Relaxed structures: Pa-3 MgSe2(100) on Pn-3m Ag2O(100)

1 cell of MgSe2(100) on 2 of Ag2O(100), with [010] along [011]; the film is strained by +3.8% and +3.8% in the plane and −2.0% along its normal. The learned potential PET-MAD placed the film on the substrate, for up to three pairs of terminations. DFT then relaxed up to 6 Å on each side of the interface, with the rest of the substrate held and the rest of the film rigid, and the same atoms of each slab alone.

The interface (40 Ag, 12 Mg, 20 O and 24 Se atoms), relaxed in r2SCAN+rVV10:
96
Lattice="4.7286 4.7286 0 -4.7286 4.7286 0 0 0 53.76" pbc="T T F"
Ag -1.149 1.167 6.766
Ag -1.149 5.896 6.766
O -2.673 2.689 6.993
O 2.055 2.689 6.993
Ag 1.121 1.397 8.264
Ag -1.383 3.624 8.264
Ag 3.346 3.624 8.264
Ag 1.121 6.126 8.264
O 0.004 0.011 9.353
O 0.004 4.739 9.353
Ag -1.169 1.176 10.584
Ag -3.551 3.559 10.568
Ag 1.177 3.559 10.568
Ag -1.169 5.904 10.584
O -2.364 2.364 11.763
O 2.364 2.364 11.763
Ag 1.182 1.182 12.945
Ag -1.182 3.546 12.945
Ag 3.546 3.546 12.945
Ag 1.182 5.911 12.945
O 0 0 14.127
O 0 4.729 14.127
Ag -1.182 1.182 15.309
Ag -3.546 3.546 15.309
Ag 1.182 3.546 15.309
Ag -1.182 5.911 15.309
O -2.364 2.364 16.491
O 2.364 2.364 16.491
Ag 1.182 1.182 17.673
Ag -1.182 3.546 17.673
Ag 3.546 3.546 17.673
Ag 1.182 5.911 17.673
O 0 0 18.855
O 0 4.729 18.855
Ag -1.182 1.182 20.038
Ag -3.546 3.546 20.038
Ag 1.182 3.546 20.038
Ag -1.182 5.911 20.038
O -2.364 2.364 21.22
O 2.364 2.364 21.22
Ag 1.182 1.182 22.402
Ag -1.182 3.546 22.402
Ag 3.546 3.546 22.402
Ag 1.182 5.911 22.402
O 0 0 23.584
O 0 4.729 23.584
Ag -1.06 1.387 24.72
Ag 1.099 3.402 24.741
Ag -3.367 3.677 24.748
Ag -1.323 5.83 24.744
O -2.066 2.667 25.977
O -2.584 6.872 25.982
Ag 3.684 3.758 26.231
Ag 1.082 5.805 26.221
Ag 0.936 0.983 27.236
Ag -0.897 3.869 27.24
Ag 0.02 7.164 28.429
Ag 2.398 4.825 28.458
O 0.266 5.067 28.54
O 4.493 4.563 28.554
Se 1.608 2.251 29.832
Se -2.141 3.242 29.835
Mg 0.114 4.604 30.472
Mg -4.487 4.724 30.478
Se 2.565 5.996 31.187
Se -1.147 7.007 31.186
Se 0.214 3.638 32.992
Se -3.52 4.634 32.998
Mg -2.146 2.282 33.669
Mg -2.16 6.996 33.665
Se 3.945 4.635 34.319
Se 0.215 5.629 34.316
Se 1.578 2.28 36.148
Se -2.16 3.276 36.151
Mg -4.519 4.645 36.813
Mg 0.21 4.647 36.814
Se 2.576 6.014 37.476
Se -1.161 7.009 37.476
Se 0.212 3.648 39.306
Se -3.523 4.645 39.303
Mg -2.159 2.28 39.97
Mg -2.156 7.012 39.968
Se 3.945 4.648 40.631
Se 0.204 5.638 40.632
Se 1.578 2.28 42.461
Se -2.16 3.276 42.464
Mg 0.202 4.603 43.165
Mg -4.474 4.651 43.166
Se 2.592 5.976 43.727
Se -1.127 6.989 43.733
Se 0.141 3.714 45.78
Se -3.582 4.702 45.775
Mg 2.444 6.932 46.122
Mg -2.089 7.136 46.124
Se 3.798 4.713 46.994
Se 0.129 5.787 47.004

The strained slab of Pa-3 MgSe2(100) alone (12 Mg and 24 Se atoms), relaxed in r2SCAN+rVV10:
36
Lattice="4.7286 4.7286 0 -4.7286 4.7286 0 0 0 30.24" pbc="T T F"
Se 1.425 2.387 6.507
Se -2.245 3.444 6.507
Mg 0.053 4.601 7.384
Mg -4.459 4.817 7.384
Se 2.502 6.104 7.738
Se -1.235 7.097 7.737
Se 0.205 3.649 9.783
Se -3.506 4.667 9.782
Mg -2.172 2.265 10.341
Mg -2.12 7.044 10.339
Se 3.928 4.666 11.053
Se 0.206 5.673 11.053
Se 1.585 2.294 12.864
Se -2.153 3.289 12.867
Mg -4.512 4.659 13.528
Mg 0.217 4.66 13.529
Se 2.583 6.028 14.191
Se -1.154 7.022 14.191
Se 0.219 3.661 16.021
Se -3.516 4.659 16.019
Mg -2.152 2.294 16.685
Mg -2.149 7.025 16.683
Se 3.952 4.662 17.347
Se 0.211 5.652 17.347
Se 1.585 2.294 19.177
Se -2.153 3.289 19.18
Mg 0.209 4.617 19.88
Mg -4.468 4.665 19.881
Se 2.599 5.99 20.442
Se -1.12 7.002 20.448
Se 0.148 3.727 22.495
Se -3.575 4.715 22.49
Mg 2.451 6.946 22.838
Mg -2.082 7.15 22.84
Se 3.805 4.726 23.71
Se 0.136 5.8 23.72
